Relaxed point defects in Mg2CdZn2S5 (I-4m2)

Each is one defect in a periodic cell, named by the atoms that it adds and removes. Nearby atoms may have rearranged, and its site needn't be the most stable one. Unless it was free, the lattice is the bulk crystal's, which may come from another functional.

One S vacancy (Cd9Mg18S44Zn18, charge +1, atomic moments summing to 0.3 μB), relaxed in r2SCAN:
89
Lattice="11.8292 0 0 0 11.8292 0 5.9146 5.9146 14.0738" pbc="T T T"
Cd 7.877 0.007 0
Cd 3.941 3.945 0.001
Cd 7.875 3.942 0.001
Cd 0.007 7.884 0
Cd 3.941 7.891 0.003
Cd 7.895 7.887 0
Cd 11.827 11.823 0
S 3.932 1.977 1.598
S 7.886 1.974 1.597
S 11.825 1.972 1.583
S 3.941 5.917 1.587
S 7.886 5.915 1.586
S 11.828 5.913 1.594
S 3.945 9.865 1.583
S 7.884 9.86 1.583
S 11.829 9.855 1.594
Mg 1.954 1.972 3.002
Mg 5.91 1.973 3.006
Mg 9.866 1.973 2.999
Mg 1.975 5.917 3.002
Mg 5.914 5.921 3.001
Mg 9.851 5.917 3.002
Mg 9.848 9.848 2.998
Mg 1.98 9.851 2.997
Mg 5.914 9.852 3.001
S 5.914 3.95 4.439
S 1.974 7.886 4.449
S 5.919 7.886 4.442
S 9.866 7.884 4.45
S 5.911 11.825 4.438
S 1.962 3.933 4.467
S 9.859 3.933 4.464
S 1.963 11.835 4.463
S 9.849 11.835 4.456
Zn 11.815 11.61 5.62
Zn 3.959 3.972 5.74
Zn 7.87 3.966 5.746
Zn 11.823 4.104 5.663
Zn 3.954 7.884 5.733
Zn 7.886 7.884 5.734
Zn 11.836 7.879 5.736
Zn 3.959 11.802 5.745
Zn 7.861 11.805 5.749
S 3.95 5.919 7.037
S 7.883 5.918 7.036
S 3.949 9.851 7.038
S 7.881 9.85 7.037
S 3.966 13.802 7.007
S 7.875 13.799 7.01
S 11.828 5.927 7.065
S 11.826 9.833 7.066
Zn 5.918 5.911 8.34
Zn 9.833 5.928 8.33
Zn 13.825 5.938 8.325
Zn 5.917 9.846 8.342
Zn 9.829 9.843 8.335
Zn 13.826 9.841 8.329
Zn 5.922 13.794 8.336
Zn 9.707 13.806 8.403
Zn 14.021 13.812 8.456
S 5.913 7.88 9.63
S 9.85 7.887 9.633
S 13.802 7.889 9.636
S 5.914 11.828 9.624
S 9.867 11.84 9.607
S 13.795 11.836 9.612
S 5.914 15.763 9.625
S 9.867 15.768 9.611
S 13.794 15.78 9.617
Mg 7.878 7.886 11.073
Mg 11.825 7.889 11.068
Mg 15.776 7.884 11.072
Mg 7.883 11.825 11.07
Mg 11.827 11.845 11.072
Mg 15.78 11.819 11.077
Mg 7.882 15.779 11.071
Mg 11.826 15.763 11.074
Mg 15.78 15.78 11.078
S 7.884 5.915 12.487
S 11.825 5.913 12.477
S 15.768 5.916 12.491
S 7.884 9.859 12.487
S 11.823 9.866 12.476
S 15.764 9.854 12.49
S 7.892 13.802 12.479
S 11.83 13.803 12.49
S 15.777 13.799 12.481
Cd 9.857 5.926 14.072
Cd 17.739 9.864 14.07

One S vacancy (Cd18Mg36S89Zn36), relaxed in r2SCAN:
179
Lattice="-11.8292 -11.8292 0 -1.9715 -9.8577 14.0738 -15.7723 7.8861 0" pbc="T T T"
Cd -11.828 -11.83 0.004
Cd -15.757 -7.874 0.01
Cd -11.83 -7.888 0.004
Cd -7.901 -7.889 0.021
Cd -11.826 -3.963 0
Cd -7.927 -3.986 0.032
Cd -23.66 -3.931 0.01
Cd -7.89 -0.017 0.004
Cd -7.886 3.938 0.005
S -15.77 -9.858 1.585
S -11.831 -9.86 1.592
S -23.648 -5.917 1.585
S -19.702 -5.914 1.585
S -15.739 -5.898 1.584
S -11.825 -5.928 1.604
S -7.952 -5.946 1.644
S -23.686 -1.972 1.617
S -19.722 -1.974 1.592
S -15.764 -1.975 1.577
S -11.823 -1.984 1.583
S -7.891 -1.991 1.591
S -3.958 -1.974 1.574
S -19.737 1.967 1.59
S -15.776 1.957 1.579
S -11.827 1.965 1.581
S -7.884 1.961 1.584
S -15.77 5.905 1.587
Mg -17.743 -9.856 3.012
Mg -13.802 -9.824 3.016
Mg -25.618 -5.928 2.996
Mg -21.673 -5.924 3.008
Mg -17.722 -5.905 2.998
Mg -5.941 -5.921 3.015
Mg -21.696 -1.969 3.016
Mg -17.738 -1.973 3.003
Mg -13.796 -1.988 3.01
Mg -9.861 -2.005 3.022
Mg -5.92 -1.972 3.018
Mg -1.988 -1.989 2.985
Mg -17.752 1.963 3.002
Mg -13.802 1.957 3.001
Mg -9.857 1.954 3.007
Mg -9.885 -9.825 3.052
Mg -13.785 -5.954 3.053
Mg -9.918 -6.018 3.125
S -17.738 -11.827 4.448
S -13.82 -11.829 4.435
S -25.622 -7.894 4.439
S -21.683 -7.898 4.437
S -17.753 -7.877 4.428
S -21.685 -3.95 4.445
S -13.797 -3.953 4.449
S -17.743 -3.939 4.443
S -5.915 -3.947 4.447
S -1.97 -3.947 4.442
S -17.749 -0.002 4.443
S -13.801 -0.009 4.441
S -9.853 -0.016 4.443
S -9.865 -11.831 4.469
S -13.789 -7.913 4.492
S -5.944 -7.889 4.457
S -9.863 -3.976 4.459
S -10 -7.975 4.612
Zn -11.861 -12.119 5.565
Zn -19.712 -11.825 5.747
Zn -27.596 -7.943 5.729
Zn -23.645 -7.917 5.738
Zn -19.707 -7.897 5.736
Zn -15.78 -7.904 5.729
Zn -7.945 -7.877 5.722
Zn -19.705 -3.956 5.748
Zn -15.766 -3.959 5.744
Zn -7.888 -3.952 5.746
Zn -3.946 -3.941 5.747
Zn -19.728 0.008 5.735
Zn -15.772 -0.02 5.741
Zn -11.824 -0.02 5.736
Zn -15.797 -11.798 5.793
Zn -23.633 -3.983 5.756
Zn -11.835 -3.998 5.766
Zn -12.012 -8.32 6.17
S -15.765 -13.799 7.038
S -23.645 -9.876 7.038
S -19.69 -9.859 7.04
S -7.849 -9.872 7.02
S -15.703 -9.84 7.041
S -11.844 -5.972 7.035
S -23.634 -5.942 7.036
S -19.705 -5.924 7.038
S -15.763 -5.92 7.036
S -7.886 -5.922 7.039
S -3.941 -5.915 7.037
S -19.702 -1.971 7.028
S -15.765 -1.979 7.039
S -11.828 -1.989 7.033
S -7.883 -1.974 7.035
S -15.768 1.949 7.042
S -11.815 -13.853 7.051
Zn -13.356 -9.664 7.922
Zn -17.74 -13.802 8.329
Zn -9.82 -13.827 8.317
Zn -13.804 -13.737 8.347
Zn -25.617 -9.872 8.328
Zn -21.664 -9.867 8.328
Zn -17.679 -9.857 8.309
Zn -5.871 -9.86 8.341
Zn -21.659 -5.934 8.34
Zn -17.721 -5.918 8.328
Zn -13.779 -5.901 8.342
Zn -9.888 -5.882 8.286
Zn -5.915 -5.91 8.331
Zn -1.97 -5.901 8.332
Zn -17.729 -1.969 8.332
Zn -13.791 -1.97 8.335
Zn -9.857 -1.967 8.324
Zn -9.598 -9.827 8.5
S -13.707 -11.685 9.458
S -17.738 -15.772 9.63
S -13.794 -15.743 9.612
S -25.624 -11.826 9.636
S -21.672 -11.831 9.634
S -17.709 -11.827 9.616
S -9.867 -11.828 9.599
S -25.627 -7.891 9.627
S -21.685 -7.898 9.638
S -17.733 -7.889 9.621
S -13.773 -7.89 9.583
S -9.864 -7.864 9.635
S -5.914 -7.888 9.631
S -21.694 -3.952 9.632
S -17.747 -3.939 9.629
S -13.804 -3.925 9.641
S -9.858 -3.939 9.629
S -17.738 0.009 9.627
Mg -15.664 -11.777 10.948
Mg -11.864 -11.811 11.03
Mg -15.733 -7.893 11.016
Mg -19.714 -15.768 11.061
Mg -15.759 -15.752 11.056
Mg -11.834 -15.767 11.06
Mg -27.598 -11.827 11.067
Mg -23.647 -11.832 11.068
Mg -19.681 -11.83 11.053
Mg -7.889 -11.849 11.077
Mg -23.66 -7.9 11.071
Mg -19.7 -7.89 11.059
Mg -11.863 -7.883 11.061
Mg -7.876 -7.873 11.082
Mg -3.935 -7.876 11.063
Mg -19.714 -3.943 11.064
Mg -15.775 -3.943 11.066
Mg -11.83 -3.936 11.064
S -15.727 -13.745 12.428
S -15.766 -17.729 12.48
S -11.831 -17.739 12.486
S -23.656 -13.798 12.5
S -19.689 -13.798 12.487
S -11.832 -13.784 12.466
S -7.922 -13.817 12.501
S -23.673 -9.866 12.503
S -19.708 -9.861 12.485
S -15.747 -9.859 12.454
S -11.825 -9.86 12.48
S -7.893 -9.864 12.478
S -3.939 -9.852 12.484
S -19.72 -5.916 12.488
S -15.767 -5.927 12.473
S -11.825 -5.912 12.487
S -7.878 -5.906 12.497
S -15.772 -1.97 12.492
Cd -17.684 -13.794 14.042
Cd -17.715 -9.869 14.049
Cd -21.667 -13.8 14.069
Cd -21.683 -9.863 14.072
Cd -13.798 -9.869 14.067
Cd -5.915 -9.851 14.066
Cd -21.701 -5.926 14.064
Cd -17.734 -5.93 14.064
Cd -13.803 -5.921 14.066
